Relaxed crystal structures

LuBO3 (Cmcm), relaxed in r2SCAN:
{"group": "Cmcm", "cell": {"a": 3.453, "b": 8.453, "c": 8}, "sites": [["Lu", "4a", 0, 0, 0], ["B", "4c", 0, 0.2813, 0.25], ["O", "4c", 0, 0.1201, 0.25], ["O", "8f", 0, 0.3633, 0.1005]]}

LuPO4 (I-42m), relaxed in r2SCAN:
{"group": "I-42m", "cell": {"a": 4.791, "c": 5.924}, "sites": [["Lu", "2a", 0, 0, 0], ["P", "2b", 0, 0, 0.5], ["O", "8i", 0.1839, 0.1839, 0.3483]]}

LuBO3 (P6322), relaxed in r2SCAN:
{"group": "P6_322", "cell": {"a": 4.884, "c": 5.501}, "sites": [["Lu", "2c", "1/3", "2/3", 0.25], ["B", "2a", 0, 0, 0], ["O", "6g", 0.2817, 0, 0]]}
